Relaxed structures: Pm-3m Ti3InN(100) on F-43m InSb(100)

5 cells of Ti3InN(100) on 4 of InSb(100), with [02-1] along [01-1]; the film is strained by −1.2% and −1.2% in the plane and +1.8% along its normal. The learned potential PET-MAD placed the film on the substrate, for up to three pairs of terminations. DFT then relaxed up to 6 Å on each side of the interface, with the rest of the substrate held and the rest of the film rigid, and the same atoms of each slab alone.

The interface (43 In, 15 N, 28 Sb and 45 Ti atoms), relaxed in r2SCAN+rVV10:
131
Lattice="0 9.2313 0 -9.2313 0 0 0 0 48" pbc="T T F"
Sb -0.364 2.307 7.45
Sb -4.979 6.922 7.45
In -6.904 2.287 7.474
Sb -4.215 2.307 7.451
Sb -8.83 6.923 7.451
In -2.288 6.902 7.474
In -9.229 4.613 9.145
In -4.61 4.614 9.146
In -9.226 9.23 9.146
In -4.613 9.229 9.145
Sb -6.919 0.013 10.803
Sb -6.92 4.602 10.8
Sb -2.303 4.629 10.803
Sb -2.304 9.218 10.8
In -6.923 2.308 12.417
In -2.308 2.308 12.417
In -6.923 6.923 12.417
In -2.308 6.923 12.417
Sb -4.616 2.308 14.048
Sb 0 2.308 14.048
Sb -4.616 6.923 14.048
Sb 0 6.923 14.048
In -4.616 0 15.68
In 0 0 15.68
In -4.616 4.616 15.68
In 0 4.616 15.68
Sb -6.923 0 17.312
Sb -2.308 0 17.312
Sb -6.923 4.616 17.312
Sb -2.308 4.616 17.312
In -6.923 2.308 18.944
In -2.308 2.308 18.944
In -6.923 6.923 18.944
In -2.308 6.923 18.944
Sb -4.616 2.308 20.576
Sb 0 2.308 20.576
Sb -4.616 6.923 20.576
Sb 0 6.923 20.576
In -4.616 0 22.208
In 0 0 22.208
In -4.616 4.616 22.208
In 0 4.616 22.208
Sb -6.877 4.763 23.809
Sb -2.301 4.758 23.846
Sb -6.958 9.079 23.818
Sb -2.296 0.018 23.936
In -6.655 2.335 25.091
In -2.141 2.455 25.491
In -1.496 6.962 25.586
In -7.231 6.893 25.708
Sb -8.86 2.672 27.045
In -6.226 1.305 27.577
In -9.061 5.604 27.628
Sb -5.223 7.251 27.775
Sb -3.489 3.381 27.89
Sb -1.583 8.954 27.93
Ti -8.76 0.858 29.49
Ti -8.078 3.572 29.735
Ti -4.374 5.357 29.726
Ti -2.442 1.596 29.831
Ti -1.646 4.405 29.772
Ti -7.067 6.316 29.762
Ti -0.614 7.253 29.846
Ti -3.415 8.07 29.821
Ti -5.226 2.594 29.917
Ti -6.128 8.987 29.867
N -6.223 4.418 29.972
N -2.48 6.249 30.048
N -7.998 8.169 30
N -4.298 0.713 30.105
N -0.648 2.592 30.052
In -7.104 1.648 32.01
In -3.403 3.512 32.035
In -8.938 5.332 32.005
In -5.248 7.169 32.035
In -1.536 9.03 32.049
Ti -4.287 0.705 32.142
Ti -0.622 2.541 32.082
Ti -6.184 4.436 32.077
Ti -2.477 6.278 32.103
Ti -8.031 8.119 32.077
Ti -8.924 0.719 34.184
Ti -2.471 1.643 34.194
Ti -5.245 2.565 34.178
N -0.625 2.566 34.219
Ti -8.009 3.484 34.173
N -6.166 4.409 34.221
Ti -1.55 4.411 34.179
Ti -4.325 5.34 34.188
Ti -7.094 6.248 34.182
N -2.475 6.252 34.233
Ti -0.622 7.168 34.187
N -8.012 8.099 34.218
Ti -3.393 8.101 34.203
Ti -6.169 9.022 34.18
N -4.323 0.716 34.252
Ti -4.318 0.714 36.328
In -7.088 1.638 36.333
Ti -0.625 2.56 36.328
In -3.396 3.484 36.333
Ti -6.164 4.407 36.328
In -8.935 5.331 36.333
Ti -2.472 6.253 36.328
In -5.242 7.177 36.333
Ti -8.011 8.099 36.328
In -1.55 9.023 36.333
N -4.322 0.713 38.391
N -0.629 2.559 38.391
N -6.168 4.405 38.391
N -2.476 6.252 38.391
N -8.014 8.098 38.391
Ti -8.933 0.716 38.503
Ti -2.475 1.634 38.505
Ti -5.24 2.562 38.503
Ti -8.014 3.481 38.505
Ti -1.548 4.408 38.503
Ti -4.321 5.327 38.505
Ti -7.086 6.255 38.503
Ti -0.629 7.173 38.505
Ti -3.394 8.101 38.503
Ti -6.168 9.019 38.505
Ti -4.318 0.713 40.465
Ti -0.625 2.559 40.465
Ti -6.164 4.405 40.465
Ti -2.472 6.251 40.465
Ti -8.01 8.098 40.465
In -7.087 1.634 40.676
In -3.394 3.48 40.676
In -8.933 5.326 40.676
In -5.24 7.172 40.676
In -1.548 9.019 40.676

The strained slab of Pm-3m Ti3InN(100) alone (15 In, 15 N and 45 Ti atoms), relaxed in r2SCAN+rVV10:
75
Lattice="0 9.2313 0 -9.2313 0 0 0 0 24" pbc="T T F"
N -4.254 0.718 6.578
N -0.561 2.564 6.578
N -6.1 4.411 6.578
N -2.408 6.257 6.578
N -7.947 8.103 6.578
Ti -8.87 0.718 6.843
Ti -2.408 1.641 6.843
Ti -5.177 2.565 6.843
Ti -7.946 3.488 6.843
Ti -1.484 4.411 6.843
Ti -4.254 5.334 6.843
Ti -7.023 6.257 6.843
Ti -0.561 7.18 6.843
Ti -3.331 8.103 6.843
Ti -6.1 9.026 6.843
Ti -4.254 0.718 8.833
In -7.023 1.641 8.844
Ti -0.561 2.564 8.833
In -3.331 3.488 8.844
Ti -6.1 4.411 8.833
In -8.87 5.334 8.844
Ti -2.408 6.257 8.833
In -5.177 7.18 8.844
Ti -7.946 8.103 8.833
In -1.484 9.026 8.844
N -4.253 0.718 10.947
N -0.561 2.565 10.947
N -6.1 4.411 10.947
N -2.407 6.257 10.947
N -7.946 8.104 10.947
Ti -8.87 0.718 10.961
Ti -2.407 1.642 10.961
Ti -5.177 2.564 10.961
Ti -7.946 3.488 10.961
Ti -1.484 4.411 10.961
Ti -4.253 5.334 10.961
Ti -7.023 6.257 10.961
Ti -0.561 7.181 10.961
Ti -3.331 8.103 10.961
Ti -6.1 9.027 10.961
Ti -4.253 0.718 13.07
In -7.024 1.642 13.075
Ti -0.561 2.564 13.07
In -3.331 3.488 13.075
Ti -6.099 4.41 13.07
In -8.87 5.335 13.075
Ti -2.407 6.257 13.07
In -5.177 7.181 13.075
Ti -7.946 8.103 13.07
In -1.485 9.027 13.075
N -4.257 0.717 15.133
N -0.565 2.563 15.133
N -6.103 4.41 15.133
N -2.411 6.256 15.133
N -7.95 8.102 15.133
Ti -8.868 0.72 15.246
Ti -2.41 1.638 15.247
Ti -5.175 2.566 15.246
Ti -7.949 3.485 15.247
Ti -1.483 4.412 15.246
Ti -4.256 5.331 15.247
Ti -7.021 6.258 15.246
Ti -0.564 7.177 15.247
Ti -3.329 8.105 15.246
Ti -6.103 9.023 15.247
Ti -4.253 0.717 17.208
Ti -0.561 2.563 17.208
Ti -6.099 4.409 17.208
Ti -2.407 6.255 17.208
Ti -7.946 8.101 17.208
In -7.022 1.638 17.418
In -3.329 3.484 17.418
In -8.868 5.33 17.418
In -5.176 7.176 17.418
In -1.483 9.023 17.418

The interface (43 In, 15 N, 28 Sb and 45 Ti atoms), relaxed in r2SCAN+rVV10:
131
Lattice="0 9.2313 0 -9.2313 0 0 0 0 48" pbc="T T F"
Sb -9.226 2.305 6.51
Sb -4.61 6.92 6.51
In -9.227 0.554 8.617
In -9.225 4.045 8.621
In -4.611 5.17 8.617
In -4.609 8.661 8.621
Sb -6.917 0.003 10.146
Sb -2.305 0.004 10.148
Sb -6.92 4.62 10.148
Sb -2.301 4.619 10.146
In -6.903 2.314 11.806
In -2.329 2.313 11.805
In -6.944 6.929 11.805
In -2.288 6.929 11.806
Sb -4.616 2.308 13.428
Sb 0 2.308 13.428
Sb -4.616 6.923 13.428
Sb 0 6.923 13.428
In -4.616 0 15.06
In 0 0 15.06
In -4.616 4.616 15.06
In 0 4.616 15.06
Sb -6.923 0 16.692
Sb -2.308 0 16.692
Sb -6.923 4.616 16.692
Sb -2.308 4.616 16.692
In -6.923 2.308 18.324
In -2.308 2.308 18.324
In -6.923 6.923 18.324
In -2.308 6.923 18.324
Sb -4.616 2.308 19.956
Sb 0 2.308 19.956
Sb -4.616 6.923 19.956
Sb 0 6.923 19.956
In -4.616 0 21.588
In 0 0 21.588
In -4.616 4.616 21.588
In 0 4.616 21.588
Sb -6.923 0 23.22
Sb -2.308 0 23.22
Sb -6.923 4.616 23.22
Sb -2.308 4.616 23.22
In -2.167 6.888 24.831
In -7.066 6.96 24.831
In -7.001 2.277 24.87
In -2.235 2.338 24.869
Sb -4.616 6.934 26.157
Sb -4.62 2.317 26.45
Sb -0.003 2.316 26.648
Sb -0.001 6.936 26.707
In -5.28 4.955 28.043
In -3.954 8.913 28.043
In -8.509 4.68 28.363
In -0.733 9.194 28.369
Sb -2.774 3.329 28.95
Sb -6.44 1.335 28.953
Ti -6.43 5.911 30.649
Ti -2.785 7.987 30.646
Ti -1.799 1.442 30.716
Ti -7.424 3.231 30.706
Ti -3.731 5.182 30.717
Ti -9.224 6.946 30.656
Ti -5.487 8.713 30.72
Ti -8.296 0.41 30.782
Ti -4.61 2.333 30.816
Ti -0.924 4.255 30.788
N -1.861 6.136 30.776
N -7.357 7.76 30.775
N -9.225 2.332 30.922
N -3.668 0.525 30.998
N -5.55 4.141 30.999
In -6.47 1.385 32.946
In -2.751 3.281 32.948
In -8.298 5.119 32.914
Ti -1.836 6.038 32.947
In -4.61 6.948 32.915
Ti -7.383 7.861 32.946
In -0.922 8.78 32.914
Ti -3.688 0.494 33.038
Ti -9.224 2.335 33.008
Ti -5.535 4.171 33.038
Ti -8.315 0.475 35.082
N -3.681 0.484 35.143
Ti -1.839 1.417 35.099
N -9.227 2.333 35.128
Ti -4.61 2.333 35.099
Ti -7.383 3.248 35.1
N -5.541 4.183 35.143
Ti -0.905 4.192 35.082
Ti -3.685 5.109 35.083
Ti -6.464 6.029 35.079
N -1.839 6.033 35.105
Ti -9.226 6.949 35.077
N -7.383 7.865 35.104
Ti -2.757 7.87 35.079
Ti -5.536 8.788 35.084
Ti -3.687 0.486 37.224
In -6.457 1.41 37.229
Ti -9.225 2.333 37.224
In -2.764 3.257 37.229
Ti -5.533 4.179 37.224
In -8.303 5.103 37.229
Ti -1.84 6.025 37.224
In -4.611 6.949 37.229
Ti -7.379 7.871 37.224
In -0.918 8.795 37.229
N -3.691 0.485 39.287
N -9.229 2.331 39.287
N -5.537 4.178 39.287
N -1.844 6.024 39.287
N -7.383 7.87 39.287
Ti -8.301 0.488 39.4
Ti -1.843 1.407 39.401
Ti -4.609 2.334 39.4
Ti -7.382 3.253 39.401
Ti -0.916 4.181 39.4
Ti -3.69 5.099 39.401
Ti -6.455 6.027 39.4
Ti -9.229 6.945 39.401
Ti -2.762 7.873 39.4
Ti -5.536 8.792 39.401
Ti -3.687 0.485 41.362
Ti -9.225 2.331 41.362
Ti -5.533 4.177 41.362
Ti -1.84 6.024 41.362
Ti -7.379 7.87 41.362
In -6.455 1.406 41.572
In -2.763 3.252 41.572
In -8.302 5.098 41.572
In -4.609 6.945 41.572
In -0.917 8.791 41.572

The interface (43 In, 15 N, 28 Sb and 45 Ti atoms), relaxed in r2SCAN+rVV10:
131
Lattice="0 9.2313 0 -9.2313 0 0 0 0 48" pbc="T T F"
Sb -9.226 2.305 6.554
Sb -4.61 6.92 6.554
In -9.227 0.554 8.661
In -9.225 4.045 8.665
In -4.611 5.17 8.661
In -4.609 8.661 8.665
Sb -6.917 0.003 10.19
Sb -2.305 0.004 10.192
Sb -6.92 4.62 10.192
Sb -2.301 4.619 10.19
In -2.329 2.313 11.849
In -6.944 6.929 11.849
In -6.903 2.314 11.85
In -2.288 6.929 11.85
Sb -4.616 2.308 13.472
Sb 0 2.308 13.472
Sb -4.616 6.923 13.472
Sb 0 6.923 13.472
In -4.616 0 15.104
In 0 0 15.104
In -4.616 4.616 15.104
In 0 4.616 15.104
Sb -6.923 0 16.736
Sb -2.308 0 16.736
Sb -6.923 4.616 16.736
Sb -2.308 4.616 16.736
In -6.923 2.308 18.368
In -2.308 2.308 18.368
In -6.923 6.923 18.368
In -2.308 6.923 18.368
Sb -4.616 2.308 20
Sb 0 2.308 20
Sb -4.616 6.923 20
Sb 0 6.923 20
In -4.616 0 21.631
In 0 0 21.631
In -4.616 4.616 21.631
In 0 4.616 21.631
Sb -6.923 0 23.263
Sb -2.308 0 23.263
Sb -6.923 4.616 23.263
Sb -2.308 4.616 23.263
In -6.848 2.269 24.906
In -2.299 2.355 24.903
In -2.333 6.874 24.902
In -7.016 6.96 24.906
Sb -9.198 2.085 26.495
Sb -4.666 7.119 26.497
Sb -4.57 2.622 26.572
Sb -0.064 6.592 26.566
In -4.054 0.245 28.113
In -0.618 8.964 28.108
In -8.455 4.215 28.275
In -5.406 4.998 28.296
Sb -2.33 4.549 28.724
Sb -6.952 9.197 28.693
In -2.341 9.166 30.648
Ti -5.198 0.75 30.833
In -7.868 1.87 30.785
Ti -1.367 2.863 30.802
In -4.223 3.499 30.822
Ti -6.94 4.564 30.781
In -0.451 5.601 30.815
Ti -3.316 6.229 30.796
In -6.033 7.252 30.774
Ti -8.705 8.372 30.824
N -5.101 0.844 32.911
Ti -0.486 0.884 32.853
Ti -3.238 1.733 32.868
Ti -6.023 2.692 32.918
N -1.415 2.716 32.893
Ti -8.8 3.652 32.906
N -6.951 4.551 32.9
Ti -2.336 4.552 32.918
Ti -5.106 5.455 32.905
Ti -7.885 6.409 32.906
N -3.259 6.387 32.891
Ti -1.437 7.37 32.858
Ti -4.188 8.218 32.855
N -8.807 8.259 32.905
Ti -6.953 9.164 32.936
Ti -5.088 0.844 35.023
In -7.88 1.784 35.023
Ti -1.42 2.684 35.015
In -4.18 3.62 35.021
Ti -6.957 4.551 35.025
In -0.496 5.482 35.02
Ti -3.253 6.418 35.014
In -6.028 7.314 35.022
Ti -8.818 8.251 35.019
In -2.336 9.165 35.013
N -5.109 0.858 37.131
N -1.417 2.704 37.131
N -6.955 4.55 37.131
N -3.263 6.396 37.131
N -8.802 8.243 37.131
Ti -0.491 0.859 37.159
Ti -3.263 1.778 37.158
Ti -6.03 2.706 37.159
Ti -8.801 3.624 37.158
Ti -2.337 4.552 37.159
Ti -5.109 5.471 37.158
Ti -7.876 6.398 37.159
Ti -1.416 7.317 37.158
Ti -4.184 8.244 37.159
Ti -6.955 9.163 37.158
Ti -5.106 0.856 39.274
In -7.873 1.78 39.255
Ti -1.413 2.702 39.274
In -4.181 3.626 39.255
Ti -6.952 4.548 39.274
In -0.488 5.472 39.255
Ti -3.26 6.395 39.274
In -6.027 7.318 39.255
Ti -8.798 8.241 39.274
In -2.334 9.165 39.255
Ti -0.488 0.853 41.279
Ti -3.258 1.777 41.279
Ti -6.027 2.699 41.279
Ti -8.797 3.623 41.279
Ti -2.334 4.545 41.279
Ti -5.104 5.47 41.279
Ti -7.873 6.391 41.279
Ti -1.412 7.316 41.279
Ti -4.181 8.238 41.279
Ti -6.951 9.162 41.279
N -5.102 0.854 41.533
N -1.409 2.7 41.533
N -6.948 4.546 41.533
N -3.256 6.392 41.533
N -8.794 8.239 41.533

The strained slab of Pm-3m Ti3InN(100) alone (15 In, 15 N and 45 Ti atoms), relaxed in r2SCAN+rVV10:
75
Lattice="0 9.2313 0 -9.2313 0 0 0 0 24" pbc="T T F"
In -7.882 1.765 6.579
In -4.19 3.611 6.579
In -0.497 5.458 6.579
In -6.036 7.304 6.579
In -2.344 9.15 6.579
Ti -5.112 0.842 6.753
Ti -1.42 2.688 6.753
Ti -6.959 4.534 6.753
Ti -3.266 6.381 6.753
Ti -8.805 8.227 6.753
N -5.114 0.842 8.8
Ti -0.498 0.842 8.802
Ti -3.267 1.765 8.802
Ti -6.037 2.688 8.802
N -1.421 2.688 8.8
Ti -8.806 3.611 8.802
N -6.96 4.535 8.8
Ti -2.344 4.535 8.802
Ti -5.114 5.458 8.802
Ti -7.883 6.381 8.802
N -3.267 6.381 8.8
Ti -1.421 7.304 8.802
N -8.806 8.227 8.8
Ti -4.19 8.227 8.802
Ti -6.96 9.15 8.802
Ti -5.114 0.842 10.908
In -7.883 1.765 10.914
Ti -1.421 2.689 10.908
In -4.191 3.611 10.914
Ti -6.96 4.535 10.908
In -0.498 5.458 10.914
Ti -3.268 6.381 10.908
In -6.037 7.304 10.914
Ti -8.806 8.227 10.908
In -2.344 9.15 10.914
N -5.116 0.843 13.017
Ti -0.498 0.845 13.044
Ti -3.27 1.763 13.044
Ti -6.037 2.691 13.044
N -1.424 2.689 13.017
Ti -8.809 3.609 13.044
N -6.963 4.535 13.017
Ti -2.345 4.537 13.044
Ti -5.116 5.456 13.044
Ti -7.883 6.383 13.044
N -3.27 6.381 13.017
Ti -1.423 7.302 13.044
N -8.809 8.228 13.017
Ti -4.191 8.23 13.044
Ti -6.962 9.148 13.044
In -7.88 1.765 15.14
In -4.188 3.611 15.14
In -0.495 5.457 15.14
In -6.034 7.303 15.14
In -2.341 9.15 15.14
Ti -5.113 0.841 15.16
Ti -1.42 2.687 15.16
Ti -6.959 4.534 15.16
Ti -3.267 6.38 15.16
Ti -8.806 8.226 15.16
Ti -0.495 0.838 17.165
Ti -3.265 1.762 17.165
Ti -6.034 2.684 17.165
Ti -8.804 3.608 17.165
Ti -2.341 4.53 17.165
Ti -5.112 5.455 17.165
Ti -7.88 6.377 17.165
Ti -1.419 7.301 17.165
Ti -4.188 8.223 17.165
Ti -6.958 9.147 17.165
N -5.109 0.839 17.419
N -1.417 2.685 17.419
N -6.955 4.531 17.419
N -3.263 6.377 17.419
N -8.802 8.224 17.419
